Relaxed surfaces of BaCu11 (I41/amd)

Miller indices refer to the conventional cell with roughly a = 10.3 Å, c = 6.7 Å. A slab's termination, or an adsorbate's site, needn't be the most stable one. Unless it was free, the lattice is the bulk crystal's, which may come from another functional.

A (210) slab with CH3 added as an adsorbate (Ba8CCu88H3), relaxed in r2SCAN with the first 49 atoms held:
100
Lattice="6.6125 0 0 0 22.6819 0 0 0 24.8728" pbc="T T F"
Cu 2.541 20.645 6.816
Cu 5.12 4.814 7.14
Cu 3.134 16.144 7.174
Ba 0.035 0.081 7.32
Ba 1.515 11.43 7.353
Cu 2.762 4.3 7.699
Cu 1.239 8.098 7.734
Cu 0.504 19.479 7.713
Cu 4.559 2.513 7.765
Cu 0.753 5.672 7.761
Cu 3.699 13.845 7.77
Cu 5.494 15.683 7.753
Cu 0.918 17.015 7.812
Cu 0.35 3.326 8.047
Cu 5.413 7.126 7.956
Cu 2.883 18.469 7.994
Cu 3.77 8.96 8.059
Cu 1.3 14.669 8.079
Cu 4.538 20.27 8.104
Cu 3.36 22.61 8.136
Cu 4.804 11.373 8.167
Cu 2.949 6.619 8.554
Cu 5.412 17.999 8.67
Cu 2.413 2.208 8.834
Cu 5.839 13.577 8.849
Cu 6.129 9.306 8.974
Cu 2.084 20.634 9.151
Cu 0.46 7.007 9.794
Cu 2.091 8.938 9.841
Cu 4.485 1.256 9.877
Cu 3.744 12.65 9.918
Cu 1.189 18.322 9.857
Cu 6.171 20.242 9.895
Cu 1.645 4.563 9.999
Ba 4.928 4.561 10.067
Cu 0.01 15.908 10.07
Ba 3.333 15.909 10.115
Cu 0.379 2.013 10.168
Cu 4.501 7.774 10.211
Cu 4.148 10.186 10.168
Cu 6.225 11.537 10.219
Cu 1.253 13.373 10.208
Cu 4.122 21.518 10.227
Cu 2.044 0.212 10.27
Cu 3.781 19.109 10.291
Cu 2.114 11.176 11.015
Cu 6.158 22.515 11.021
Cu 2.485 6.81 11.135
Cu 5.791 18.14 11.238
Cu 2.861 2.434 11.363
Cu 5.417 13.774 11.362
Cu 5.354 2.055 12.1
Cu 0.823 3.43 12.128
Cu 0.483 5.841 12.069
Cu 3.689 0.251 12.205
Cu 4.557 11.577 12.159
Cu 2.916 13.411 12.15
Cu 0.841 14.761 12.202
Cu 1.195 17.174 12.159
Ba 0.022 9.039 12.261
Cu 3.314 9.046 12.295
Ba 1.627 20.384 12.303
Cu 0.436 12.302 12.45
Cu 4.956 20.387 12.371
Cu 1.187 1.007 12.482
Cu 2.885 4.698 12.531
Cu 5.399 16.009 12.526
Cu 4.475 6.612 12.55
Cu 3.766 17.943 12.571
Cu 5.398 4.331 13.196
Cu 2.827 15.642 13.388
Cu 5.728 0.065 13.539
Cu 2.53 11.371 13.521
Cu 2.142 6.918 13.698
Cu 6.27 18.335 13.826
Cu 0.081 2.341 14.218
Cu 1.172 4.654 14.247
Cu 1.494 13.575 14.2
Cu 6.237 6.535 14.337
Cu 4.602 10.302 14.298
Cu 0.465 15.994 14.303
Cu 3.668 21.625 14.331
Cu 2.115 17.823 14.411
Cu 4.236 7.959 14.544
Cu 2.178 9.255 14.612
Cu 0.396 11.119 14.604
Cu 4.553 16.853 14.631
Cu 4.067 19.277 14.602
Cu 1.265 22.436 14.597
Cu 3.852 5.479 14.75
Cu 6.076 20.653 14.671
Ba 3.348 2.215 15.036
Ba 4.822 13.528 15.016
Cu 6.429 8.835 15.212
Cu 1.82 20.133 15.23
Cu 5.827 4.267 15.585
H 3.512 5.422 16.793
C 4.351 4.707 16.863
H 3.932 3.829 17.374
H 5.041 5.177 17.575

A (210) slab with CH3 added as an adsorbate (Ba8CCu88H3), relaxed in r2SCAN with the first 49 atoms held:
100
Lattice="6.6125 0 0 0 22.6819 0 0 0 24.8728" pbc="T T F"
Cu 2.541 20.645 6.816
Cu 5.12 4.814 7.14
Cu 3.134 16.144 7.174
Ba 0.035 0.081 7.32
Ba 1.515 11.43 7.353
Cu 2.762 4.3 7.699
Cu 1.239 8.098 7.734
Cu 0.504 19.479 7.713
Cu 4.559 2.513 7.765
Cu 0.753 5.672 7.761
Cu 3.699 13.845 7.77
Cu 5.494 15.683 7.753
Cu 0.918 17.015 7.812
Cu 0.35 3.326 8.047
Cu 5.413 7.126 7.956
Cu 2.883 18.469 7.994
Cu 3.77 8.96 8.059
Cu 1.3 14.669 8.079
Cu 4.538 20.27 8.104
Cu 3.36 22.61 8.136
Cu 4.804 11.373 8.167
Cu 2.949 6.619 8.554
Cu 5.412 17.999 8.67
Cu 2.413 2.208 8.834
Cu 5.839 13.577 8.849
Cu 6.129 9.306 8.974
Cu 2.084 20.634 9.151
Cu 0.46 7.007 9.794
Cu 2.091 8.938 9.841
Cu 4.485 1.256 9.877
Cu 3.744 12.65 9.918
Cu 1.189 18.322 9.857
Cu 6.171 20.242 9.895
Cu 1.645 4.563 9.999
Ba 4.928 4.561 10.067
Cu 0.01 15.908 10.07
Ba 3.333 15.909 10.115
Cu 0.379 2.013 10.168
Cu 4.501 7.774 10.211
Cu 4.148 10.186 10.168
Cu 6.225 11.537 10.219
Cu 1.253 13.373 10.208
Cu 4.122 21.518 10.227
Cu 2.044 0.212 10.27
Cu 3.781 19.109 10.291
Cu 2.114 11.176 11.015
Cu 6.158 22.515 11.021
Cu 2.485 6.81 11.135
Cu 5.791 18.14 11.238
Cu 2.859 2.434 11.358
Cu 5.417 13.774 11.362
Cu 5.348 2.059 12.102
Cu 0.818 3.431 12.134
Cu 0.472 5.849 12.075
Cu 2.918 13.413 12.15
Cu 3.689 0.254 12.208
Cu 4.558 11.578 12.161
Cu 0.841 14.763 12.202
Cu 1.197 17.176 12.16
Ba 0.025 9.048 12.254
Cu 3.317 9.046 12.302
Ba 1.628 20.385 12.304
Cu 4.958 20.388 12.372
Cu 1.195 1.002 12.481
Cu 2.876 4.696 12.492
Cu 4.498 6.621 12.519
Cu 0.438 12.305 12.452
Cu 5.4 16.01 12.527
Cu 3.767 17.943 12.572
Cu 5.413 4.322 13.234
Cu 2.828 15.644 13.39
Cu 5.73 0.062 13.534
Cu 2.534 11.378 13.523
Cu 2.092 6.96 13.699
Cu 6.27 18.336 13.825
Cu 0.102 2.325 14.201
Cu 1.497 13.578 14.2
Cu 1.192 4.673 14.25
Cu 4.604 10.288 14.296
Cu 0.466 15.996 14.304
Cu 3.67 21.628 14.33
Cu 6.187 6.478 14.377
Cu 2.115 17.827 14.412
Cu 4.223 7.941 14.549
Cu 3.796 5.501 14.636
Cu 2.186 9.271 14.621
Cu 0.392 11.105 14.599
Cu 4.554 16.855 14.631
Cu 4.069 19.28 14.602
Cu 1.269 22.445 14.599
Cu 6.08 20.655 14.671
Ba 4.824 13.524 15.021
Ba 3.392 2.21 15.121
Cu 6.439 8.802 15.193
Cu 1.824 20.139 15.231
Cu 5.812 4.229 15.631
C 4.852 3.741 17.27
H 3.797 4.031 17.365
H 4.96 2.686 17.562
H 5.383 4.321 18.03

A (210) slab with CH3 added as an adsorbate (Ba8CCu88H3), relaxed in r2SCAN with the first 49 atoms held:
100
Lattice="6.6125 0 0 0 22.6819 0 0 0 24.8728" pbc="T T F"
Cu 2.541 20.645 6.816
Cu 5.12 4.814 7.14
Cu 3.134 16.144 7.174
Ba 0.035 0.081 7.32
Ba 1.515 11.43 7.353
Cu 2.762 4.3 7.699
Cu 1.239 8.098 7.734
Cu 0.504 19.479 7.713
Cu 4.559 2.513 7.765
Cu 0.753 5.672 7.761
Cu 3.699 13.845 7.77
Cu 5.494 15.683 7.753
Cu 0.918 17.015 7.812
Cu 0.35 3.326 8.047
Cu 5.413 7.126 7.956
Cu 2.883 18.469 7.994
Cu 3.77 8.96 8.059
Cu 1.3 14.669 8.079
Cu 4.538 20.27 8.104
Cu 3.36 22.61 8.136
Cu 4.804 11.373 8.167
Cu 2.949 6.619 8.554
Cu 5.412 17.999 8.67
Cu 2.413 2.208 8.834
Cu 5.839 13.577 8.849
Cu 6.129 9.306 8.974
Cu 2.084 20.634 9.151
Cu 0.46 7.007 9.794
Cu 2.091 8.938 9.841
Cu 4.485 1.256 9.877
Cu 3.744 12.65 9.918
Cu 1.189 18.322 9.857
Cu 6.171 20.242 9.895
Cu 1.645 4.563 9.999
Ba 4.928 4.561 10.067
Cu 0.01 15.908 10.07
Ba 3.333 15.909 10.115
Cu 0.379 2.013 10.168
Cu 4.501 7.774 10.211
Cu 4.148 10.186 10.168
Cu 6.225 11.537 10.219
Cu 1.253 13.373 10.208
Cu 4.122 21.518 10.227
Cu 2.044 0.212 10.27
Cu 3.781 19.109 10.291
Cu 2.114 11.176 11.015
Cu 6.158 22.515 11.021
Cu 2.485 6.81 11.135
Cu 5.791 18.14 11.238
Cu 2.853 2.434 11.354
Cu 5.419 13.773 11.366
Cu 5.349 2.056 12.097
Cu 0.817 3.425 12.145
Cu 0.474 5.831 12.073
Cu 3.684 0.257 12.202
Ba 0.024 9.033 12.247
Cu 4.574 11.583 12.172
Cu 2.901 13.395 12.162
Cu 1.187 17.171 12.154
Cu 3.318 9.013 12.294
Cu 0.839 14.747 12.25
Ba 1.624 20.394 12.297
Cu 4.956 20.392 12.372
Cu 1.179 1.015 12.49
Cu 2.861 4.698 12.473
Cu 4.499 6.613 12.507
Cu 0.47 12.339 12.469
Cu 5.395 16.002 12.516
Cu 3.774 17.966 12.565
Cu 5.39 4.305 13.216
Cu 2.857 15.677 13.328
Cu 5.716 0.067 13.534
Cu 2.519 11.314 13.476
Cu 2.098 6.926 13.696
Cu 6.271 18.379 13.816
Cu 0.054 2.333 14.234
Cu 1.229 4.663 14.262
Cu 4.578 10.252 14.29
Cu 1.602 13.622 14.313
Cu 0.442 16.067 14.287
Cu 3.655 21.636 14.329
Cu 6.182 6.458 14.368
Cu 2.123 17.843 14.392
Cu 0.348 11.018 14.526
Cu 4.209 7.906 14.555
Cu 2.168 9.233 14.607
Cu 4.572 16.872 14.615
Cu 4.065 19.293 14.605
Cu 1.253 22.446 14.603
Cu 3.804 5.452 14.655
Cu 6.067 20.674 14.678
Ba 4.82 13.524 15.046
Ba 3.342 2.184 15.063
Cu 6.421 8.758 15.197
Cu 1.811 20.141 15.226
Cu 5.846 4.296 15.554
C 1.966 13.578 16.264
H 2.487 12.664 16.583
H 2.514 14.46 16.626
H 1.041 13.579 16.854
